Relaxed structures: amorphous Ge37As16S25Se22

A learned potential made each cell by melting and quenching, and DFT then relaxed it at 0 K.

A cell of the glass, with its volume free (16 As, 37 Ge, 25 S and 22 Se atoms), relaxed in r2SCAN+rVV10:
100
Lattice="13.7374 0 0 0 13.7374 0 0 0 13.7374" pbc="T T T"
Ge 0.589 13.137 0.137
Ge 12.379 3.056 0.164
S 10.412 4.178 0.23
Ge 4.073 7.397 0.421
Se 10.956 8.627 0.507
S 2.616 12.218 0.557
As 3.235 5.17 0.905
Ge 0.879 5.912 0.902
Se 7.485 6.159 0.905
Ge 7.837 2.717 1.118
Ge 5.872 1.044 1.299
S 9.57 1.266 1.552
As 6.39 12.433 1.77
S 13.568 2.437 1.943
As 13.099 0.203 2.212
S 4.768 8.768 2.165
S 7.78 9.665 2.317
Ge 10.009 9.808 2.301
S 10.418 11.967 2.459
Ge 8.545 13.353 2.629
S 4.304 1.765 2.714
Se 0.54 9.958 2.743
Ge 7.028 7.482 2.895
Se 11.253 4.977 3.299
Ge 13.594 5.75 3.27
S 7.73 3.345 3.562
S 5.358 12.047 3.691
Se 1.296 13.692 3.747
As 5.672 4.285 3.78
Ge 13.101 8.159 3.75
Ge 9.405 6.626 3.896
S 3.085 6.452 4.063
Ge 3.703 8.595 4.237
S 10.774 8.669 4.165
Ge 4.234 0.189 4.486
Ge 7.932 1.216 4.553
Ge 1.707 10.103 4.868
Ge 12.228 3.21 4.96
Se 12.231 11.647 5.31
Se 10.333 1.388 5.393
Ge 1.438 5.894 5.626
Ge 6.451 6.053 5.619
S 2.836 3.019 5.686
Se 5.713 8.709 5.713
Ge 0.74 12.355 5.709
Ge 5.109 3.202 5.958
S 8.663 6.181 6.028
Se 0.38 8.324 5.989
As 6.093 0.979 6.112
Se 11.642 4.382 7.057
S 4.358 11.982 7.06
Se 9.254 12.024 7.113
S 10.81 8.646 7.412
Ge 11.312 10.851 7.373
Ge 10.22 2.587 7.472
As 5.582 4.861 7.718
Ge 2.199 2.612 7.813
As 3.355 5.912 7.768
Ge 5.08 9.994 7.776
Se 0.099 1.574 7.921
S 8.141 3.12 8.052
Ge 0.616 12.963 8.149
Se 3.098 9.15 8.719
Ge 3.04 13.023 8.682
S 1.944 4.539 8.901
Se 3.909 1.498 9.014
S 6.933 9.65 9.003
S 10.565 1.155 9.198
Ge 8.227 11.535 9.185
As 12.74 10.746 9.373
As 6.71 13.417 9.458
Ge 8.375 1.508 9.637
Ge 11.406 8.627 9.594
As 4.216 7.224 9.705
S 12.992 7.151 9.984
Se 11.11 4.531 10.337
Se 3.246 11.835 10.726
Se 9.426 7.798 10.83
As 12.012 12.498 10.928
As 2.285 6.736 11.148
Ge 9.742 11.519 11.282
S 8.115 2.545 11.635
Se 5.559 4.788 11.748
Ge 11.819 6.316 11.888
Ge 6.658 13.005 11.89
Ge 10.235 3.146 11.952
As 3.255 4.629 12.226
S 1.297 0.938 12.381
Se 5.739 10.848 12.384
S 11.751 1.506 12.459
Ge 3.198 13.464 12.504
As 5.196 1.125 12.649
As 2.601 8.646 12.635
Ge 9.403 9.436 12.555
S 8.764 13.014 12.673
Se 0.075 4.593 12.751
As 6.157 7.043 12.853
Se 12.96 11.411 12.857
Ge 7.148 9.362 13.611
Se 0.535 8.087 13.679

A cell of the glass, with its volume free (16 As, 37 Ge, 25 S and 22 Se atoms), relaxed in r2SCAN+rVV10:
100
Lattice="13.6741 0 0 0 13.6741 0 0 0 13.6741" pbc="T T T"
Ge 13.323 10.274 0.098
Se 8.43 11.17 0.245
Se 4.749 0.829 0.407
S 9.333 5.519 0.504
Se 6.449 7.273 0.501
Se 11.712 11.727 1.04
As 2.869 5.914 1.269
Ge 11.306 7.891 1.311
S 13.525 8.445 1.348
S 0.999 0.613 1.393
Ge 8.792 1.436 1.384
Ge 5.545 9.282 1.428
Ge 5.072 12.414 1.483
Ge 2.912 1.782 1.609
As 3.088 9.299 1.571
As 11.305 5.427 1.693
Se 11.205 1.587 1.881
Ge 8.451 12.743 2.045
Ge 5.171 6.18 2.123
S 5.845 3.972 2.295
S 0.414 3.856 2.653
As 3.128 11.517 2.684
Ge 8.272 3.502 2.772
S 10.211 8.814 3.092
S 6.512 12.749 3.147
Ge 11.176 10.83 3.212
Ge 13.445 1.709 3.408
Ge 2.319 4.774 3.388
As 6.442 9.469 3.687
As 2.998 8.569 3.949
S 9.691 12.354 3.874
Ge 4.478 3.635 4.098
Ge 10.571 5.387 4.071
Ge 3.578 1.43 4.183
As 5.172 7.416 4.274
Se 8.221 6.098 4.471
S 12.896 10.886 4.54
As 4.385 10.552 4.626
Se 7.754 2.16 4.76
Se 11.067 3.294 5.211
S 1.615 2.067 5.411
Se 1.949 6.049 5.397
Se 12.026 6.775 5.391
S 4.788 0.156 5.576
Ge 7.403 4.213 5.866
S 5.179 4.567 5.976
Se 1.519 12.248 6.305
Ge 12.494 4.706 6.512
Se 11.549 13.621 6.643
Ge 1.286 4.16 6.713
Se 9.937 9.911 6.736
Ge 12.272 11.126 6.827
Ge 8.751 6.955 6.99
Se 6.503 8.136 7.337
Ge 1.14 0.766 7.416
Se 7.543 12.637 7.434
Se 2.49 8.933 7.518
Ge 3.743 0.468 7.562
S 8.122 4.754 7.83
Ge 2.274 11.169 8.29
Ge 8.96 11.014 8.52
Se 5.49 2.162 8.577
Se 11.607 4.716 8.791
As 4.455 12.146 8.832
Ge 10.981 0.196 8.888
S 12.975 7.776 8.852
Ge 1.886 4.63 9.118
As 4.117 5.686 9.062
Ge 7.347 0.592 9.162
Se 9.311 1.908 9.21
Ge 10.626 7.109 9.252
Ge 3.253 7.943 9.533
Ge 6.696 8.306 9.64
S 0.61 11.276 9.796
S 10.356 12.016 9.952
S 12.75 0.882 10.105
S 2.042 2.608 10.155
Ge 13.478 5.752 10.26
S 8.287 9.724 10.289
Ge 0.102 9.215 10.434
S 4.83 9.17 10.558
Ge 4.158 2.053 10.687
Se 7.067 6.214 10.835
As 4.275 13.229 11.092
S 1.762 7.984 11.285
Se 6.687 13.384 11.276
As 4.746 5.877 11.486
S 11.065 6.655 11.569
S 12.186 9.704 11.896
Ge 9.96 4.489 11.955
As 12.37 13.399 12.029
As 5.024 3.606 12.481
Se 12.255 3.728 12.508
Ge 1.165 13.575 12.713
S 9.138 1.647 12.832
Ge 9.576 7.782 13.068
Ge 11.402 1.648 13.173
S 1.539 11.316 13.268
As 6.084 10.974 13.438
As 2.76 3.804 13.657

A cell of the glass, with its volume free (16 As, 37 Ge, 25 S and 22 Se atoms), relaxed in r2SCAN+rVV10:
100
Lattice="13.694 0 0 0 13.694 0 0 0 13.694" pbc="T T T"
Ge 2.233 1.771 0.077
S 8.625 7.63 0.306
As 10.447 13.547 0.31
S 4.284 2.424 0.628
S 11.435 10.043 0.624
S 11.502 2.931 0.941
Se 12.26 6.449 0.862
S 1.992 8.704 0.882
Ge 9.586 11.291 1.046
Ge 7.696 9.649 1.217
Ge 3.988 4.522 1.45
Ge 1.164 10.723 1.492
Se 0.716 1.272 1.815
Se 8.009 1.66 1.995
S 2.927 11.748 2.387
Ge 10.058 2.736 2.604
Se 1.949 4.831 2.595
Se 5.94 5.136 2.611
S 6.518 12.08 2.749
As 12.29 12.544 2.828
S 9.377 4.854 3.019
Ge 11.33 5.919 3.12
As 13.106 10.203 3.123
Se 7.58 8.67 3.321
Ge 8.193 13.412 3.344
Ge 1.959 13.545 3.314
S 3.733 8.264 3.464
As 10.069 11.747 3.643
Se 4.062 0.843 3.899
S 10.989 7.979 3.86
S 12.815 4.626 4.231
Ge 2.778 6.358 4.237
S 11.143 1.776 4.283
As 5.709 3.918 4.74
Ge 6.989 10.693 4.662
As 13.686 13.192 4.889
Ge 5.009 9.086 5.138
As 0.91 7.598 5.237
As 0.639 10.829 5.219
Ge 10.352 0.013 5.562
Se 7.872 0.695 5.55
S 1.912 2.626 5.711
As 7.504 5.232 5.93
As 3.975 5.227 6.009
Ge 13.164 5.843 6.107
Ge 5.749 6.908 6.119
Ge 10.889 8.211 6.101
Ge 3.474 1.052 6.171
Ge 6.187 12.8 6.621
Se 8.654 8.762 6.687
Ge 12.577 9.974 6.83
S 2.432 12.916 6.784
Se 3.577 9.784 7.028
S 11.21 6.273 7.096
Ge 2.151 7.906 7.348
Se 5.251 1.422 7.618
S 12.481 1.799 7.643
Ge 0.775 2.792 7.578
Se 0.515 5.043 8.085
Se 11.183 11.379 8.149
Ge 6.607 4.73 8.389
Ge 9.056 10.294 8.48
Se 5.837 7.252 8.561
Se 0.249 8.808 8.624
As 7.613 12.309 8.712
S 9.269 2.175 8.95
Ge 2.539 13.135 9.128
Ge 3.544 6.985 9.272
S 0.244 12.531 9.285
S 8.542 5.605 9.438
S 1.647 1.964 9.481
Ge 13.292 0.918 9.567
Ge 2.075 10.431 9.698
Se 5.869 11.028 9.759
Se 3.491 4.731 10.039
As 9.979 0.407 10.13
Ge 9.389 3.843 10.428
Ge 8.845 9.129 10.744
As 3.677 8.809 10.913
Se 11.027 8.133 11.144
Se 11.521 4.392 11.23
As 11.96 1.309 11.549
S 0.562 10.323 11.648
S 0.679 6.658 11.788
S 8.972 11.143 11.857
Ge 7.067 7.721 12.043
Ge 6.733 11.368 11.972
Ge 2.363 5.169 12.097
As 11.903 12.59 12.228
Ge 8.745 0.678 12.277
Se 8.173 3.044 12.385
Ge 1.777 8.535 12.387
Se 2.434 13.465 12.457
Se 6.489 13.632 12.615
S 1.079 3.478 12.828
Ge 0.496 12.138 13.194
S 4.003 5.962 13.405
As 5.801 9.612 13.36
Ge 10.336 4.626 13.47
Ge 10.782 8.08 13.488

A cell of the glass, with its volume free (16 As, 37 Ge, 25 S and 22 Se atoms), relaxed in r2SCAN+rVV10:
100
Lattice="13.7651 0 0 0 13.7651 0 0 0 13.7651" pbc="T T T"
Ge 0.581 7.63 0.144
S 10.465 9.383 0.131
Ge 6.772 5.799 0.443
Ge 8.189 9.204 0.378
Ge 6.744 12.367 0.363
Se 1.589 1.231 0.704
Ge 0.942 12.692 0.701
As 2.794 4.894 0.829
Se 12.348 12.676 0.857
As 4.417 3.075 1.01
Ge 7.997 2.075 1.144
Se 13.519 4.323 1.353
S 8.175 7.218 1.484
S 6.862 10.5 1.607
Ge 11.83 6.076 1.805
Se 6.415 0.341 1.916
S 2.199 11.409 2.114
As 6.312 4.081 2.244
S 13.142 8.18 2.227
Ge 13.548 2.034 2.518
Ge 3.344 1.365 2.623
S 3.062 8.279 2.551
Se 9.958 1.64 2.762
Ge 12.616 11.327 2.911
Ge 3.129 6.034 2.961
S 10.321 11.71 3.475
Ge 1.147 8.132 3.658
S 1.681 2.853 3.776
Se 5.176 5.479 3.94
As 8.918 4.976 4.156
Ge 1.672 11.804 4.276
Se 13.619 13.244 4.286
Ge 11.433 4.99 4.355
Se 7.259 8.908 4.399
Ge 9.715 13.759 4.431
S 1.389 6.077 4.452
As 10.525 10.069 5.131
As 7.469 12.906 5.127
Se 0.861 9.784 5.334
Ge 8.261 6.999 5.444
Se 3.407 12.689 5.639
Se 6.692 2.313 5.804
S 11.874 6.701 5.827
Ge 8.221 10.605 5.777
As 12.23 2.694 5.927
Ge 1.07 2.91 6.015
As 8.825 3.43 6.078
As 11.41 0.343 6.285
S 6.571 6.386 6.747
Ge 2.152 0.672 6.823
As 10.172 7.663 6.915
Se 11.634 11.088 6.987
As 7.2 0.408 7.219
S 3.913 8.715 7.429
Ge 7.917 4.97 7.779
Ge 9.592 0.794 7.928
S 7.983 10.004 7.936
S 3.934 1.525 7.989
Se 3.208 5.187 8.149
Ge 2.644 10.456 8.194
Ge 12.29 2.97 8.372
Ge 9.935 10.818 8.668
Se 13.079 5.151 8.849
Se 9.652 6.248 8.821
Se 4.802 11.846 8.991
Se 1.205 13.326 8.969
Ge 4.031 7.216 9.061
S 6.707 3.78 9.231
As 10.06 2.796 9.323
Ge 3.607 0.08 9.659
Ge 1.473 4.76 9.718
Se 9.688 12.913 9.711
Ge 0.031 1.576 9.848
S 6.132 7.354 9.837
Se 1.03 9.4 10.158
Se 11.062 9.354 10.158
As 6.716 0.647 10.681
S 1.745 2.753 10.68
Ge 6.338 5.346 10.776
As 6.588 11.906 10.752
Ge 2.613 7.82 10.928
S 1.35 6.087 11.528
Ge 10.509 1.845 11.591
Se 12.617 0.621 11.658
S 4.398 4.821 11.662
As 4.514 0.694 11.929
Ge 9.722 7.914 11.892
S 7.586 9.016 12.061
S 7.905 5.108 12.342
Ge 11.396 11.025 12.259
Ge 0.012 9.911 12.51
S 1.471 11.735 12.55
Ge 8.397 0.897 12.6
As 4.88 12.052 12.554
Ge 12.812 4.306 12.672
Se 3.853 8.513 12.811
S 10.675 3.463 13.122
S 8.752 12.477 13.131
S 12.22 6.636 13.23
Ge 4.463 6.26 13.421

A cell of the glass, with its volume free (16 As, 37 Ge, 25 S and 22 Se atoms), relaxed in r2SCAN+rVV10:
100
Lattice="13.7936 0 0 0 13.7936 0 0 0 13.7936" pbc="T T T"
Se 8.215 0.645 0
Ge 13.647 6.27 0.133
Ge 1.034 1.178 0.167
As 4.612 1.953 0.287
S 7.127 4.256 0.625
Ge 3.184 7.298 0.914
Se 8.619 7.805 0.983
Ge 8.515 2.597 1.27
S 12.376 7.708 1.309
As 2.473 10.89 1.557
S 10.511 3.496 1.729
Ge 3.087 4.963 1.784
As 4.957 11.366 1.883
S 8.692 11.236 2.028
Ge 7.935 5.815 2.063
Ge 0.295 0.071 2.341
Se 0.652 5.213 2.254
As 11.861 12.819 2.307
Se 4.112 1.396 2.556
As 13.203 10.796 2.725
Ge 0.27 7.79 2.761
As 2.594 8.756 2.818
Ge 7.999 9.287 2.786
S 7.816 1.713 3.193
As 5.538 9.4 3.274
As 9.801 4.853 3.379
S 13.753 2.012 3.474
S 6.261 6.395 3.456
Ge 4.105 3.516 3.626
As 1.431 11.981 3.556
Ge 9.047 12.615 3.861
Ge 6.183 4.454 4.585
As 8.362 3.241 4.73
Se 9.031 8.51 4.789
Se 13.149 7.886 5
Ge 12.322 10.253 4.952
As 6.746 12.645 5.094
S 2.692 2.877 5.206
Ge 9.909 10.711 5.258
Ge 12.878 1.981 5.511
As 6.044 10.321 5.486
S 11.03 0.733 5.716
S 2.784 6.791 5.678
S 12.336 4.132 5.764
Ge 1.792 8.838 5.907
Se 3.247 12.931 6.244
Ge 3.763 10.659 6.448
Ge 4.912 7.414 6.453
S 13.549 11.398 6.477
Se 5.487 4.912 6.847
S 0.604 1.189 7.002
S 9.18 5.281 7.054
Ge 3.154 3.895 7.168
Ge 7.883 12.626 7.232
S 9.75 11.389 7.434
Ge 10.272 1.859 7.529
Ge 11.154 4.237 7.821
Se 11.496 8.432 7.797
Se 8.035 1.135 7.951
As 0.914 4.896 8.023
Ge 13.111 10.087 8.225
Ge 4.475 0.065 8.259
Se 7.861 8.415 8.423
Se 1.207 8.587 8.368
Ge 0.111 2.566 8.71
S 4.271 7.617 8.776
Se 6.4 11.396 8.786
Se 3.855 2.443 8.86
Ge 3.348 9.827 8.874
Ge 8.453 6.165 8.953
Se 11.911 1.078 9.333
Ge 10.019 8.939 9.723
Se 2.539 13.071 9.711
S 12.881 11.263 10.078
S 6.746 5.516 10.152
S 10.251 6.603 10.25
Se 1.703 4.957 10.301
Ge 6.133 7.829 10.319
Se 9.43 12.767 10.583
As 1.338 2.635 10.853
Ge 7.188 12.14 10.917
S 9.452 3.541 11.184
Ge 12.117 9.499 11.33
S 5.858 0.071 11.444
Ge 11.159 2.151 11.402
Ge 3.844 12.892 11.611
Se 3.723 10.553 11.945
As 12.541 5.362 11.984
Ge 9.989 5.464 12.447
Ge 10.18 0.18 12.533
As 13.14 3.066 12.481
Se 0.02 13.254 12.511
Se 7.52 10.47 12.567
S 1.658 7.324 13.054
S 11.319 10.422 13.227
Ge 5.38 10.113 13.587
S 3.288 0.034 13.657
S 3.259 3.766 13.665
Se 5.267 7.703 13.696
Ge 11.847 12.553 13.659

A cell of the glass, with its volume free (16 As, 37 Ge, 25 S and 22 Se atoms), relaxed in r2SCAN+rVV10:
100
Lattice="13.7672 0 0 0 13.7672 0 0 0 13.7672" pbc="T T T"
Ge 2.267 1.693 0.102
As 10.639 5.05 0.199
Ge 3.086 9.505 0.21
Ge 10.944 11.072 0.396
As 7.59 3.609 0.56
Ge 9.598 7.319 0.617
S 4.49 11.456 0.6
Se 7.572 0.291 0.728
S 6.49 5.546 0.831
Se 11.482 8.677 1.1
S 1.135 11.036 1.116
As 5.915 1.963 1.32
Ge 2.936 6.296 1.741
Ge 2.939 11.998 2.01
S 1.007 7.288 2.193
S 7.654 10.657 2.248
Ge 0.01 0.521 2.333
Se 2.639 0.528 2.469
Se 4.671 7.745 2.528
Se 3.029 4.103 2.631
Se 8.446 7.553 2.748
Ge 7.71 12.82 2.744
S 9.996 2.466 2.826
As 8.04 3.508 3.272
Ge 9.722 10.302 3.297
Ge 0.368 10.423 3.376
S 9.807 12.922 3.622
S 13.253 12.542 3.738
Ge 9.013 5.663 4.122
S 2.746 11.009 4.126
S 11.28 5.461 4.213
As 13.652 2.403 4.348
S 6.204 13.442 4.254
Ge 1.401 4.487 4.374
Ge 0.33 6.906 4.395
Ge 3.767 8.934 4.36
Ge 11.318 3.229 4.472
Se 5.775 9.682 5.316
S 5.25 5.842 5.535
Ge 8.277 2.628 5.83
Se 2.22 7.934 5.881
Se 9.052 10.122 5.862
Ge 9.595 12.49 5.91
Ge 7.571 0.2 6.016
Ge 11.258 8.822 5.957
Se 2.854 3.748 6.205
As 8.722 6.811 6.291
Ge 6.402 7.575 6.274
Ge 12.115 12.883 6.309
S 12.799 10.612 6.431
Se 1.762 0.071 6.481
S 10.546 2.592 6.471
As 13.634 1.562 6.709
Ge 3.673 6.046 7.181
S 7.046 3.443 7.601
S 5.972 13.481 7.559
As 13.753 5.604 7.75
Ge 1.123 3.421 7.895
As 8.478 5.076 8.111
S 11.08 7.957 8.134
Se 5.693 8.118 8.502
Ge 2.651 0.145 8.712
Ge 13.548 10.902 8.757
S 12.385 13.013 8.833
As 11.66 5.03 9.035
Se 3.483 11.723 9.024
Se 9.085 0.896 9.142
As 4.231 1.995 9.148
S 7.937 11.01 9.091
Ge 7.263 13.13 9.331
S 12.223 2.828 9.543
Ge 7.014 6.459 9.577
Se 1.074 6.704 9.628
Ge 11.645 9.525 9.604
As 2.204 3.082 10.117
Ge 10.603 13.222 10.258
Ge 9.727 10.913 10.433
As 1.039 0.867 10.496
Ge 1.615 11.581 10.607
S 8.736 7.479 10.655
Se 5.779 4.852 10.852
Ge 12.866 6.164 10.865
Ge 4.618 0.893 11.33
S 6.326 13.197 11.34
S 11.895 8.147 11.427
Se 2.162 9.409 11.542
Ge 11.54 2.67 11.65
Se 9.819 4.315 11.8
As 2.553 13.58 12.128
S 11.193 0.527 12.157
Se 12.63 11.301 12.356
Se 5.722 8.465 12.543
Ge 8.109 8.343 12.62
Se 8.802 10.705 12.679
Ge 5.266 6.106 12.811
Ge 13.632 9.111 12.928
As 4.54 2.544 13.152
Se 13.314 3.201 13.168
As 12.997 5.594 13.292
S 3.044 6.107 13.254
